Relaxed point defects in AgAu2In3O6 (C2/m)

Each is one defect in a periodic cell, named by the atoms that it adds and removes. Nearby atoms may have rearranged, and its site needn't be the most stable one. Unless it was free, the lattice is the bulk crystal's, which may come from another functional.

One Ag vacancy (Ag5Au12In18O36, charge -1), relaxed in r2SCAN+rVV10:
71
Lattice="0 -9.8649 0 6.637 -4.9325 6.2437 -3.7685 0 12.4701" pbc="T T T"
Ag 0.001 -6.493 -0.001
O 0.024 -9.866 2.068
O 0.035 -6.554 2.094
O 0.034 -3.312 2.093
In 1.855 -9.864 3.095
In -0.942 -4.931 3.132
In 1.891 -6.573 3.163
In 1.89 -3.289 3.16
O 3.782 -9.864 4.148
O 0.953 -8.209 4.232
O 3.803 -6.591 4.175
O 0.953 -4.929 4.249
O 3.801 -3.272 4.174
O 0.953 -1.651 4.231
Au 3.798 -13.136 6.205
Ag -1.884 -9.863 6.234
Au 3.82 -9.863 6.191
Ag 6.634 -8.3 6.242
Ag -1.883 -6.623 6.233
Au 3.802 -6.589 6.205
Au 0.915 -8.22 6.262
Au 0.908 -4.933 6.279
Au 0.916 -1.649 6.261
O 3.775 -13.155 8.233
O 3.804 -9.866 8.233
O 3.776 -6.576 8.233
O 0.948 -11.513 8.304
O -1.844 -9.867 8.337
O 0.947 -8.219 8.304
O -1.869 -6.603 8.345
O 0.928 -4.933 8.317
O -1.87 -3.267 8.345
In 5.711 -13.179 9.291
In 2.873 -11.513 9.315
In 2.874 -8.216 9.313
In 5.711 -6.549 9.294
In 2.86 -4.932 9.325
In 0.009 -9.865 9.386
In -2.841 -8.247 9.419
In -0.004 -6.581 9.397
In -0.005 -3.283 9.396
In -2.841 -1.618 9.418
O 4.74 -11.53 10.365
O 1.941 -9.863 10.394
O 4.738 -8.193 10.366
O 1.922 -6.578 10.406
O 4.714 -4.928 10.375
O 1.922 -3.284 10.407
O -0.906 -8.22 10.478
O -0.934 -4.93 10.478
O -0.905 -1.642 10.478
Au 1.954 -13.148 12.45
Au 1.961 -9.863 12.432
Au 1.952 -6.579 12.449
Au -0.93 -8.208 12.506
Ag 4.751 -8.176 12.477
Au -0.952 -4.935 12.519
Au -0.928 -1.663 12.506
O 1.917 -13.144 14.48
O -0.931 -11.524 14.536
O 1.917 -9.867 14.463
O -0.933 -8.204 14.536
O 1.917 -6.587 14.478
O -0.914 -4.933 14.562
In 0.978 -8.223 15.549
In 0.979 -11.507 15.552
In 3.812 -9.866 15.579
In 1.013 -4.932 15.613
O 2.835 -11.484 16.619
O 2.835 -8.242 16.617
O 2.845 -4.932 16.641

One Au vacancy (Ag6Au11In18O36, charge -1), relaxed in r2SCAN+rVV10:
71
Lattice="0 -9.8649 0 6.637 -4.9325 6.2437 -3.7685 0 12.4701" pbc="T T T"
O 0.019 -9.869 2.1
O 0.037 -6.579 2.098
O 0.036 -3.292 2.098
In -0.939 -4.934 3.111
In 1.881 -9.865 3.174
In 1.895 -6.581 3.172
In 1.895 -3.283 3.17
O 3.788 -9.864 4.174
O 0.938 -8.219 4.244
O 3.83 -6.6 4.157
O 0.96 -4.931 4.241
O 3.829 -3.263 4.156
O 0.938 -1.645 4.244
Au 3.84 -13.122 6.201
Ag -1.861 -9.865 6.243
Au 3.84 -9.864 6.205
Ag -1.795 -6.647 6.231
Au 3.84 -6.604 6.202
Ag 6.636 -4.938 6.243
Ag -1.799 -3.234 6.232
Au 0.902 -8.214 6.279
Au 0.912 -4.935 6.275
Au 0.902 -1.66 6.279
O 3.784 -13.13 8.239
O 3.83 -9.87 8.232
O 3.784 -6.607 8.241
O 0.924 -11.541 8.308
O 0.923 -8.195 8.309
O -1.852 -6.589 8.321
O 0.93 -4.936 8.31
O -1.852 -3.28 8.321
O -1.819 -9.868 8.354
In 5.685 -13.15 9.348
In -2.819 -8.226 9.347
In 2.864 -4.935 9.294
In -2.82 -1.64 9.348
In 2.843 -11.477 9.373
In 2.842 -8.259 9.372
In -0.011 -6.573 9.412
In 5.684 -6.583 9.352
In -0.01 -3.295 9.41
In 0.043 -9.867 9.46
O 4.746 -11.513 10.384
O 1.928 -9.867 10.387
O 4.744 -8.218 10.385
O 1.923 -6.556 10.405
O 4.722 -4.931 10.372
O 1.923 -3.312 10.404
O -0.945 -8.21 10.491
O -0.975 -4.931 10.467
O -0.944 -1.658 10.491
Au 1.959 -6.547 12.437
Au 1.959 -3.315 12.436
Au -0.999 -8.209 12.515
Ag -3.765 -6.578 12.464
Au -0.987 -4.931 12.504
Ag -3.767 -3.282 12.463
Au -0.995 -1.657 12.514
O 1.926 -13.178 14.462
O -0.967 -11.512 14.545
O 1.91 -9.867 14.474
O -0.97 -8.22 14.546
O 1.925 -6.557 14.463
O -0.943 -4.934 14.549
In 1.005 -11.475 15.487
In 3.76 -9.866 15.53
In 1.004 -8.257 15.486
In 0.985 -4.933 15.559
O 2.852 -11.533 16.614
O 2.851 -8.195 16.614
O 2.845 -4.931 16.616

One In vacancy (Ag6Au12In17O36, charge -3), relaxed in r2SCAN+rVV10:
71
Lattice="0 -9.8649 0 6.637 -4.9325 6.2437 -3.7685 0 12.4701" pbc="T T T"
O -0.167 -9.869 1.985
O 0.01 -6.561 2.075
O 0.011 -3.312 2.074
In -0.85 -8.273 3.111
In -0.915 -4.934 3.127
In -0.851 -1.597 3.11
In 1.88 -6.658 3.169
In 1.88 -3.207 3.172
O 3.983 -9.865 4.246
O 3.829 -6.556 4.192
O 0.973 -4.932 4.234
O 3.83 -3.308 4.193
O 0.856 -8.078 4.328
O 0.853 -1.787 4.329
Au 3.837 -13.161 6.222
Ag 6.614 -11.513 6.225
Ag -1.854 -9.872 6.239
Au 3.922 -9.868 6.226
Ag 6.616 -8.225 6.226
Ag -1.841 -6.589 6.221
Au 3.834 -6.57 6.222
Ag 6.584 -4.933 6.209
Ag -1.843 -3.287 6.221
Au 0.865 -8.165 6.301
Au 0.924 -4.939 6.265
Au 0.868 -1.713 6.301
O 3.79 -13.149 8.256
O 0.944 -11.51 8.348
O -1.855 -9.869 8.334
O 3.803 -9.868 8.263
O 0.943 -8.223 8.349
O -1.852 -6.568 8.328
O 3.79 -6.587 8.256
O 0.941 -4.936 8.322
O -1.853 -3.303 8.328
In 2.887 -11.515 9.317
In 2.886 -8.219 9.317
In 2.891 -4.934 9.314
In 0.001 -9.866 9.41
In 0 -6.577 9.408
In 0 -3.29 9.404
O 4.73 -11.519 10.37
O 1.934 -9.866 10.403
O -0.949 -8.221 10.45
O 4.729 -8.21 10.37
O 1.925 -6.571 10.412
O 4.703 -4.932 10.407
O 1.924 -3.295 10.41
O -0.943 -4.931 10.479
O -0.947 -1.645 10.45
Au 1.951 -13.156 12.449
Au 1.97 -9.868 12.436
Au -0.954 -8.159 12.493
Au 1.952 -6.576 12.451
Au -0.992 -4.935 12.53
Au -0.953 -1.718 12.494
O 1.919 -13.153 14.476
O -0.875 -11.657 14.471
O 1.94 -9.869 14.452
O -0.874 -8.075 14.469
O 1.918 -6.582 14.478
O -0.975 -4.933 14.566
In 0.949 -4.933 15.539
In 3.793 -13.15 15.582
In 0.893 -11.467 15.559
In 3.784 -9.867 15.598
In 0.892 -8.265 15.558
In 3.793 -6.583 15.585
O 2.839 -11.522 16.588
O 2.837 -8.208 16.589
O 2.84 -4.932 16.588

One In vacancy (Ag6Au12In17O36, charge -2, atomic moments summing to 1 μB), relaxed in r2SCAN+rVV10:
71
Lattice="0 -9.8649 0 6.637 -4.9325 6.2437 -3.7685 0 12.4701" pbc="T T T"
O -0.167 -9.874 1.972
O 0.008 -6.564 2.065
O 0.008 -3.314 2.065
In -0.851 -8.27 3.117
In -0.916 -4.936 3.13
In -0.857 -1.604 3.115
In 1.881 -6.657 3.168
In 1.88 -3.207 3.168
O 3.832 -6.553 4.196
O 0.979 -4.929 4.233
O 3.831 -3.305 4.197
O 3.985 -9.863 4.251
O 0.859 -8.075 4.325
O 0.853 -1.784 4.325
Au 3.842 -13.158 6.222
Ag 6.61 -11.499 6.226
Ag -1.855 -9.875 6.24
Au 3.921 -9.869 6.224
Ag 6.613 -8.234 6.227
Ag -1.842 -6.586 6.222
Au 3.841 -6.575 6.222
Ag 6.552 -4.934 6.214
Ag -1.855 -3.293 6.222
Au 0.867 -8.163 6.297
Au 0.94 -4.938 6.261
Au 0.865 -1.727 6.296
O 3.796 -13.15 8.252
O 0.945 -11.514 8.342
O -1.861 -9.869 8.335
O 3.802 -9.87 8.258
O 0.944 -8.224 8.344
O -1.854 -6.567 8.327
O 3.794 -6.59 8.252
O 0.947 -4.935 8.315
O -1.855 -3.303 8.327
In 2.886 -11.517 9.322
In 2.884 -8.221 9.32
In 2.892 -4.935 9.319
In 0.001 -9.867 9.407
In 0.002 -6.577 9.403
In 0.002 -3.291 9.403
O 4.732 -11.518 10.372
O 1.932 -9.868 10.404
O 4.73 -8.213 10.372
O 1.926 -6.57 10.413
O 4.714 -4.932 10.406
O 1.926 -3.297 10.413
O -0.947 -8.218 10.452
O -0.942 -4.932 10.482
O -0.948 -1.647 10.452
Au 1.963 -9.864 12.437
Au 1.951 -13.153 12.452
Au -0.954 -8.144 12.493
Au 1.951 -6.569 12.453
Au -0.992 -4.933 12.528
Au -0.955 -1.723 12.493
O 1.921 -13.154 14.48
O -0.876 -11.659 14.468
O 1.937 -9.868 14.453
O -0.876 -8.076 14.467
O 1.919 -6.581 14.481
O -0.976 -4.935 14.56
In 0.951 -4.931 15.536
In 3.795 -13.147 15.583
In 0.894 -11.466 15.555
In 3.784 -9.866 15.597
In 0.894 -8.263 15.554
In 3.794 -6.584 15.585
O 2.838 -11.52 16.6
O 2.837 -8.207 16.601
O 2.841 -4.93 16.608

One interstitial O atom (Ag6Au12In18O37, charge -2), loosely relaxed in r2SCAN+rVV10:
73
Lattice="0 -9.8649 0 6.637 -4.9325 6.2437 -3.7685 0 12.4701" pbc="T T T"
O -0.029 -9.908 2.15
O 0.016 -6.58 2.077
O -0.029 -3.252 2.15
In 2.023 -6.577 2.863
In -0.905 -8.218 3.137
In -0.903 -4.938 3.138
In 1.831 -9.907 3.346
In 1.83 -3.247 3.348
O 3.858 -9.8 4.164
O 3.821 -6.571 4.155
O 3.857 -3.351 4.164
O 0.963 -8.14 4.252
O 0.961 -5.009 4.257
O 0.837 -1.642 4.361
Ag 6.591 -11.518 6.227
Au 3.895 -9.815 6.187
Au 3.837 -6.574 6.163
Au 3.892 -3.335 6.188
Au 0.906 -8.167 6.277
Ag 6.57 -8.211 6.259
Ag -1.871 -6.581 6.254
Au 0.905 -4.999 6.281
Ag 6.566 -4.938 6.26
Ag -1.878 -3.276 6.292
Ag -1.882 -0.014 6.291
Au 0.851 -1.649 6.373
O 3.826 -13.162 8.23
O 3.829 -9.868 8.228
O 3.775 -6.581 8.218
O 0.941 -8.213 8.325
O 0.939 -4.951 8.329
O 0.953 -11.517 8.383
O -1.781 -9.854 8.402
O -1.866 -6.582 8.359
O -1.784 -3.309 8.404
In 2.905 -11.514 9.296
In 2.877 -8.226 9.297
In 2.874 -4.936 9.302
In -0.014 -6.582 9.446
In 5.631 -6.579 9.375
In 0.033 -9.851 9.455
In 0.029 -3.313 9.459
In -2.727 -1.645 9.539
O 4.735 -11.509 10.388
O 1.975 -9.871 10.394
O 4.705 -8.243 10.41
O 1.941 -6.583 10.38
O 4.706 -4.91 10.409
O 1.972 -3.289 10.398
O -0.947 -8.222 10.489
O -0.951 -4.942 10.491
O -0.838 -1.646 10.581
Au 1.99 -13.127 12.431
Au 1.99 -9.894 12.429
Au 2.227 -6.579 12.403
Au -1.133 -8.414 12.502
Au -1.142 -4.751 12.505
Au -0.969 -1.65 12.636
O 0.065 -6.576 14.042
O 1.914 -13.13 14.45
O 1.915 -9.892 14.448
O 2.446 -6.562 14.387
O -1.189 -8.571 14.507
O -1.191 -4.583 14.508
O -0.997 -11.51 14.678
In 0.95 -8.113 15.263
In 0.95 -5.041 15.266
In 3.783 -13.179 15.61
In 0.949 -11.509 15.584
In 3.781 -9.844 15.611
O 2.831 -11.51 16.603
O 2.765 -8.227 16.597
O 2.771 -4.924 16.602

One interstitial Ag atom (Ag7Au12In18O36, charge +1), loosely relaxed in r2SCAN+rVV10:
73
Lattice="0 -9.8649 0 6.637 -4.9325 6.2437 -3.7685 0 12.4701" pbc="T T T"
O 0.024 -9.864 2.088
O 0.027 -6.591 2.08
O 0.068 -3.29 2.132
In 1.891 -9.871 3.134
In 1.891 -6.579 3.14
In -0.934 -4.931 3.141
In -0.935 -8.223 3.174
In 1.912 -3.293 3.24
In -0.934 -1.65 3.15
O 3.773 -9.867 4.215
O 0.974 -8.223 4.239
O 3.781 -6.58 4.211
O 3.854 -3.297 4.22
O 0.96 -4.951 4.263
O 0.964 -1.631 4.265
Au 3.911 -13.148 6.249
Au 3.607 -9.79 6.249
Au 3.66 -6.633 6.247
Ag 6.137 -10.664 6.259
Ag -1.876 -9.869 6.265
Au 0.93 -8.225 6.282
Ag -1.87 -6.575 6.267
Ag 6.191 -5.652 6.256
Au 0.924 -4.946 6.296
Ag -1.829 -3.301 6.269
Au 0.925 -1.649 6.298
O 3.828 -13.155 8.27
O 0.96 -11.525 8.335
O 3.762 -9.849 8.277
O 0.964 -8.225 8.327
O 3.775 -6.6 8.277
O 0.958 -4.932 8.334
O -1.84 -9.865 8.363
O -1.843 -6.596 8.369
O -1.833 -3.302 8.367
In 2.877 -4.934 9.35
In 2.876 -11.513 9.359
In 0.029 -9.875 9.404
In -2.8 -8.231 9.394
In 2.863 -8.222 9.403
In 0.026 -6.578 9.409
In -2.799 -4.947 9.379
In 0.022 -3.295 9.439
In -2.796 -1.649 9.367
O 4.741 -11.496 10.408
O 4.751 -8.223 10.411
O 4.737 -4.942 10.409
O 1.949 -3.293 10.441
O 1.931 -9.878 10.462
O -0.865 -8.229 10.507
O 1.933 -6.566 10.456
O -0.907 -4.945 10.513
O -0.905 -1.641 10.51
Au 1.989 -13.155 12.48
Au -0.896 -11.498 12.54
Au 1.966 -9.869 12.501
Au -0.723 -8.239 12.53
Au 1.967 -6.579 12.494
Au -0.912 -4.958 12.541
Ag -3.325 -3.248 12.519
Ag -3.395 -8.145 12.561
O 1.946 -13.159 14.513
O 1.928 -9.858 14.538
O 1.928 -6.606 14.528
O -0.91 -11.53 14.579
O -0.873 -8.226 14.559
O -0.918 -4.923 14.577
In 1.009 -11.514 15.593
In 1.006 -4.943 15.577
In 1.008 -8.226 15.659
O 2.863 -11.514 16.683
O 2.896 -8.224 16.681
O 2.859 -4.951 16.663

One interstitial Au atom (Ag6Au13In18O36, charge +1), loosely relaxed in r2SCAN+rVV10:
73
Lattice="0 -9.8649 0 6.637 -4.9325 6.2437 -3.7685 0 12.4701" pbc="T T T"
Ag 0.027 -9.807 0.026
Ag 0.009 -3.36 0.024
O 0.035 -9.859 2.107
O -0.038 -6.58 2.09
O 0.033 -3.303 2.106
In -0.94 -8.235 3.145
In 1.937 -6.577 3.12
In -0.941 -4.921 3.148
In -0.936 -1.646 3.11
In 1.897 -9.868 3.163
In 1.896 -3.286 3.161
O 3.793 -9.834 4.202
O 0.981 -8.192 4.214
O 3.824 -6.577 4.174
O 0.981 -4.959 4.215
O 3.794 -3.32 4.201
O 0.959 -1.644 4.222
Ag 5.453 -11.495 6.1
Au 3.622 -9.627 6.236
Au 3.817 -6.573 6.222
Au 3.636 -3.514 6.235
Au 0.94 -1.648 6.247
Au 0.935 -8.177 6.256
Ag -1.887 -6.58 6.261
Au 0.941 -4.98 6.257
Ag -1.876 -3.289 6.254
Ag -1.881 -0.009 6.253
O 3.775 -13.202 8.261
O 0.985 -11.512 8.277
O -1.847 -9.867 8.345
O 3.774 -9.823 8.262
O 0.972 -8.203 8.299
O 3.799 -6.58 8.26
O 0.973 -4.954 8.3
O -1.847 -3.295 8.346
O -1.823 -6.58 8.375
In 2.886 -11.511 9.322
In 0.045 -9.877 9.336
In 0.044 -3.279 9.339
In -2.788 -8.22 9.391
In 2.871 -8.21 9.375
In 0.034 -6.577 9.417
In -2.788 -4.936 9.39
In 2.871 -4.946 9.375
In -2.782 -1.647 9.392
O 4.739 -11.509 10.391
O 1.941 -9.879 10.42
O 4.747 -8.21 10.405
O 4.748 -4.942 10.404
O 1.941 -3.276 10.42
O -0.843 -8.276 10.477
O 1.936 -6.577 10.455
O -0.843 -4.877 10.479
O -0.871 -1.644 10.467
Au 1.988 -13.134 12.461
Au -0.892 -11.512 12.501
Au 1.986 -9.884 12.46
Au -0.697 -8.478 12.496
Au 1.991 -6.577 12.492
Au -0.695 -4.686 12.499
Au -2.454 -6.583 12.765
O 1.957 -13.156 14.499
O -0.915 -11.511 14.545
O 1.955 -9.872 14.497
O -0.838 -8.305 14.539
O 1.962 -6.58 14.522
O -0.835 -4.851 14.54
In 0.993 -11.511 15.545
In 1.036 -8.228 15.596
In 1.038 -4.93 15.6
O 2.86 -11.507 16.627
O 2.887 -8.228 16.657
O 2.891 -4.926 16.658

One interstitial In atom (Ag6Au12In19O36, charge +3), loosely relaxed in r2SCAN+rVV10:
73
Lattice="0 -9.8649 0 6.637 -4.9325 6.2437 -3.7685 0 12.4701" pbc="T T T"
Ag 0.011 -3.4 0.017
O -0.026 -9.89 2.131
O 0.016 -6.634 2.106
O 0.029 -3.367 2.107
In 1.88 -9.907 3.14
In 1.895 -6.614 3.13
In -0.938 -4.997 3.126
In -0.935 -8.251 3.155
In 1.887 -3.34 3.184
O 3.771 -9.912 4.206
O 0.994 -8.261 4.245
O 3.807 -6.605 4.196
O 3.809 -3.327 4.199
O 0.959 -4.99 4.256
O 0.923 -1.675 4.251
Au 3.798 -9.907 6.243
Au 3.826 -6.609 6.236
Au 3.846 -3.343 6.241
Ag 6.621 -14.777 6.261
Ag 6.608 -11.552 6.25
Au 1.118 -8.266 6.266
Ag -1.51 -8.194 6.313
Au 0.952 -5.019 6.276
Ag -1.407 -3.403 6.266
Au 0.89 -1.646 6.268
O -1.905 -9.971 8.154
O 3.819 -13.225 8.287
O 0.933 -11.564 8.301
O 3.788 -9.9 8.284
O 0.976 -8.261 8.297
O -1.893 -6.628 8.271
O 3.79 -6.628 8.284
O 0.934 -4.973 8.309
O -1.857 -3.31 8.33
In 2.862 -11.552 9.325
In -0.015 -9.912 9.337
In -0.03 -6.619 9.342
In 5.71 -6.645 9.298
In 2.848 -4.981 9.307
In 2.865 -8.272 9.39
In -0.003 -3.333 9.449
In -2.857 -1.709 9.458
O 4.712 -11.555 10.436
O 1.857 -9.896 10.422
O -0.959 -8.285 10.409
O 4.754 -8.242 10.447
O 1.878 -6.617 10.444
O 1.94 -3.336 10.428
O -0.946 -4.989 10.467
O -0.947 -1.657 10.467
O 4.694 -5.044 10.557
Au 2.015 -13.191 12.455
Ag 4.123 -10.774 12.463
Au 1.684 -9.811 12.457
Au -0.973 -8.269 12.467
Au 1.843 -6.648 12.471
In 4.392 -5.848 12.465
Au -0.948 -4.992 12.501
Au -0.991 -1.691 12.51
O 1.92 -13.191 14.468
O -0.968 -11.564 14.546
O 1.84 -9.88 14.482
O -0.946 -8.261 14.512
O 1.899 -6.625 14.485
O -0.929 -4.969 14.535
In 3.776 -13.173 15.61
In 0.951 -11.543 15.574
In 3.782 -9.907 15.596
In 0.942 -8.266 15.61
In 0.97 -4.963 15.577
O 2.821 -11.531 16.618
O 2.826 -8.285 16.637
O 2.859 -4.958 16.614

One interstitial In atom (Ag6Au12In19O36, charge +1), loosely relaxed in r2SCAN+rVV10:
73
Lattice="0 -9.8649 0 6.637 -4.9325 6.2437 -3.7685 0 12.4701" pbc="T T T"
O 0.042 -9.789 2.068
O 0.045 -6.664 2.064
O 0.076 -3.29 2.103
In -0.93 -4.931 3.097
In -0.928 -1.645 3.107
In 1.9 -9.868 3.163
In 1.903 -6.576 3.171
In 1.917 -3.292 3.222
In -0.953 -8.219 3.276
O 3.778 -9.863 4.234
O 3.789 -6.568 4.233
O 0.949 -4.948 4.245
O 3.838 -3.287 4.221
O 0.953 -1.633 4.245
O 0.98 -8.22 4.272
Ag 6.067 -10.671 6.209
Ag 6.194 -5.782 6.212
Au 3.878 -13.153 6.27
Au 3.576 -9.779 6.265
Au 0.947 -8.226 6.307
Au 3.639 -6.625 6.264
Ag -1.867 -6.511 6.259
Au 0.929 -4.933 6.282
Ag -1.804 -3.295 6.253
Au 0.926 -1.655 6.284
Ag -1.87 -0.062 6.259
O 3.832 -13.152 8.31
O 0.96 -11.523 8.324
O -1.833 -9.875 8.343
O 3.746 -9.843 8.288
O 0.985 -8.224 8.341
O -1.836 -6.58 8.345
O 3.761 -6.595 8.287
O 0.961 -4.926 8.321
O -1.837 -3.299 8.352
In -2.793 -8.228 9.337
In 2.865 -11.51 9.367
In 0.031 -9.871 9.394
In 2.87 -8.218 9.44
In 0.031 -6.576 9.392
In -2.797 -4.946 9.367
In 2.868 -4.929 9.361
In 0.016 -3.293 9.422
In -2.798 -1.646 9.356
O 4.739 -11.459 10.412
O 4.776 -8.22 10.395
O 4.739 -4.974 10.414
O 1.933 -3.289 10.441
O 1.924 -9.878 10.474
O -0.87 -8.223 10.478
O 1.926 -6.559 10.467
O -0.9 -4.947 10.503
O -0.905 -1.636 10.5
Au 1.963 -13.148 12.475
Au -0.89 -11.479 12.532
Au 1.937 -9.858 12.511
Au -0.714 -8.221 12.523
Au 1.934 -6.578 12.504
Au -0.877 -4.968 12.534
Ag -3.233 -3.318 12.501
In -3.418 -8.198 12.705
O 1.934 -13.155 14.503
O 1.918 -9.849 14.545
O 1.919 -6.599 14.536
O -0.912 -11.515 14.57
O -0.868 -8.223 14.579
O -0.911 -4.936 14.572
In 1.006 -11.512 15.593
In 1.008 -4.932 15.59
In 1.011 -8.221 15.676
O 2.877 -11.529 16.667
O 2.907 -8.225 16.678
O 2.876 -4.93 16.655

One interstitial In atom (Ag6Au12In19O36, charge +2, atomic moments summing to 0.9 μB), loosely relaxed in r2SCAN+rVV10:
73
Lattice="0 -9.8649 0 6.637 -4.9325 6.2437 -3.7685 0 12.4701" pbc="T T T"
Ag 0.013 -3.393 0.016
O -0.008 -9.885 2.115
O 0.007 -6.634 2.106
O 0.032 -3.358 2.1
In 1.883 -9.909 3.133
In 1.888 -6.615 3.121
In -0.944 -8.257 3.16
In 1.885 -3.333 3.175
O 3.773 -9.914 4.205
O 0.994 -8.261 4.239
O 3.783 -6.604 4.198
O 0.96 -4.989 4.246
O 3.802 -3.324 4.197
O 0.934 -1.674 4.235
Au 3.794 -9.908 6.241
Au 3.803 -6.611 6.233
Au 3.837 -3.325 6.236
Ag 6.614 -14.778 6.261
Ag 6.604 -11.554 6.25
Ag -1.542 -8.28 6.318
Au 1.131 -8.265 6.261
Au 0.992 -5.027 6.268
Ag -1.328 -3.46 6.263
Au 0.932 -1.651 6.265
O -1.906 -9.942 8.23
O 3.812 -13.201 8.274
O 0.938 -11.563 8.306
O 3.778 -9.893 8.277
O 0.979 -8.264 8.292
O -1.893 -6.63 8.278
O 3.778 -6.631 8.271
O 0.941 -4.964 8.3
O -1.857 -3.315 8.35
In 2.858 -11.545 9.329
In -0.02 -9.907 9.34
In -0.023 -6.616 9.335
In 5.703 -6.633 9.298
In 2.855 -4.972 9.305
In 5.692 -9.919 9.36
In 2.861 -8.265 9.395
In -0.001 -3.33 9.449
In -2.853 -1.703 9.45
O 4.712 -11.543 10.428
O 1.855 -9.895 10.43
O -0.943 -8.267 10.428
O 4.754 -8.246 10.422
O 1.868 -6.604 10.429
O 1.939 -3.332 10.429
O -0.942 -4.995 10.467
O 4.702 -5.022 10.484
O -0.937 -1.658 10.479
Au 1.991 -13.181 12.462
Ag 4.141 -10.823 12.467
Au 1.681 -9.804 12.463
Au -0.961 -8.249 12.475
Au 1.775 -6.633 12.473
In 4.374 -5.907 12.46
Au -0.955 -4.986 12.5
Au -0.976 -1.684 12.512
O 1.911 -13.193 14.484
O -0.953 -11.561 14.545
O 1.843 -9.878 14.488
O -0.941 -8.261 14.518
O 1.881 -6.626 14.507
O -0.934 -4.965 14.535
In 3.783 -13.185 15.62
In 0.958 -11.545 15.578
In 3.787 -9.904 15.594
In 0.944 -8.261 15.623
In 0.965 -4.966 15.587
O 2.828 -11.533 16.62
O 2.826 -8.284 16.643
O 2.842 -4.963 16.633

O in place of one Ag atom (Ag5Au12In18O37, charge -1), loosely relaxed in r2SCAN+rVV10:
72
Lattice="0 -9.8649 0 6.637 -4.9325 6.2437 -3.7685 0 12.4701" pbc="T T T"
O 0.025 -9.867 2.103
O 0.036 -6.57 2.096
O 0.034 -3.302 2.094
In 1.853 -9.865 3.108
In 1.877 -6.582 3.179
In 1.877 -3.283 3.176
O 3.789 -9.864 4.144
O 3.81 -6.576 4.16
O 3.808 -3.289 4.159
O 0.95 -1.653 4.249
O 0.951 -8.212 4.251
O 0.942 -4.931 4.25
Au 3.83 -9.86 6.185
Ag -1.849 -6.596 6.215
Au 3.823 -6.559 6.201
Ag -1.85 -3.263 6.217
Au 3.819 -3.293 6.2
Ag -1.887 -0.001 6.243
Au 0.913 -8.215 6.277
Au 0.911 -4.93 6.282
Au 0.911 -1.647 6.276
O 3.775 -13.159 8.233
O 3.796 -9.868 8.223
O 3.776 -6.577 8.234
O 0.933 -11.507 8.319
O 0.934 -8.227 8.32
O -1.848 -6.577 8.327
O 0.934 -4.934 8.325
O -1.852 -3.29 8.33
O -1.876 -9.87 8.359
In 5.707 -13.183 9.298
In 2.874 -11.514 9.304
In 5.696 -9.866 9.343
In 2.874 -8.219 9.305
In 5.707 -6.548 9.298
In 2.868 -4.934 9.321
In 0 -9.865 9.409
In -2.817 -8.204 9.37
In 0.006 -6.577 9.408
In 0.005 -3.288 9.407
In -2.819 -1.66 9.381
O 4.738 -11.524 10.354
O 1.939 -9.866 10.395
O 4.737 -8.203 10.355
O 1.927 -6.582 10.41
O 4.706 -4.93 10.387
O 1.926 -3.283 10.41
O -0.928 -8.215 10.475
O -0.941 -4.931 10.476
O -0.927 -1.647 10.477
Au 1.965 -13.147 12.449
Au 1.961 -9.859 12.433
Au -0.961 -8.211 12.51
Ag -3.753 -6.672 12.462
Au 1.959 -6.569 12.45
Au -0.993 -4.93 12.512
Au -0.957 -1.655 12.511
O 1.931 -13.168 14.483
O -0.934 -11.527 14.545
O 1.915 -9.867 14.465
O -0.935 -8.204 14.543
O 1.931 -6.562 14.487
O -0.958 -4.934 14.552
In 0.972 -8.22 15.548
In 0.974 -11.512 15.552
In 3.807 -9.866 15.584
In 0.958 -4.931 15.561
O 2.84 -11.5 16.596
O 2.836 -8.228 16.599
O 2.838 -4.926 16.615
O 2.737 -4.897 18.131
Ag 2.866 -8.162 18.707

O in place of one Au atom (Ag6Au11In18O37, charge -1), loosely relaxed in r2SCAN+rVV10:
72
Lattice="0 -9.8649 0 6.637 -4.9325 6.2437 -3.7685 0 12.4701" pbc="T T T"
Ag 0.006 -6.621 0.024
O 0.029 -9.854 2.12
O 0.032 -6.595 2.13
O 0.031 -3.331 2.118
In 1.913 -6.597 3.144
In -0.919 -1.656 3.099
In 1.903 -9.876 3.157
In -0.936 -8.218 3.204
In -0.94 -4.965 3.185
In 1.907 -3.305 3.152
O 3.848 -6.619 4.132
O 3.839 -3.286 4.147
O 3.802 -9.873 4.175
O 0.994 -4.947 4.239
O 0.964 -1.661 4.236
O 0.991 -8.231 4.251
Au 3.875 -13.169 6.187
Au 3.848 -9.87 6.206
Au 3.868 -6.599 6.172
Ag -1.845 -3.222 6.248
Au 0.977 -8.254 6.275
Ag 6.629 -8.248 6.26
Au 0.959 -4.93 6.264
Au 0.93 -1.657 6.272
O 3.842 -13.193 8.224
O 3.822 -9.868 8.241
O 3.827 -6.583 8.21
O 0.968 -11.512 8.315
O -1.847 -9.894 8.334
O 0.97 -8.253 8.307
O -1.856 -6.594 8.272
O 0.958 -4.929 8.294
O -1.838 -3.28 8.35
In 2.914 -11.549 9.291
In -2.811 -8.22 9.314
In 2.896 -8.207 9.305
In -0.01 -6.585 9.323
In 2.879 -4.951 9.302
In 0 -9.876 9.4
In 0.011 -3.298 9.403
In -2.818 -1.655 9.379
O 1.959 -9.876 10.344
O 4.71 -11.518 10.424
O -0.916 -8.22 10.449
O 4.738 -8.205 10.385
O 1.916 -6.583 10.373
O 4.727 -4.969 10.385
O 1.937 -3.312 10.383
O -0.925 -4.954 10.455
O -0.909 -1.65 10.487
O 2.025 -9.847 11.85
Au 1.964 -6.578 12.418
Au 1.938 -3.346 12.425
Ag -3.749 -9.83 12.481
Au -0.962 -8.229 12.482
Au -0.941 -4.966 12.491
Ag 4.722 -5.043 12.482
Au -0.957 -1.657 12.512
Ag 3.732 -10.908 12.638
O 1.92 -13.189 14.459
O -0.947 -11.527 14.543
O 1.949 -9.895 14.513
O -0.944 -8.237 14.518
O 1.946 -6.579 14.454
O -0.924 -4.95 14.533
In 1.019 -11.492 15.515
In 1.024 -8.274 15.474
In 1.004 -4.951 15.548
In 3.794 -9.881 15.593
O 2.868 -11.559 16.641
O 2.858 -8.206 16.64
O 2.862 -4.926 16.617
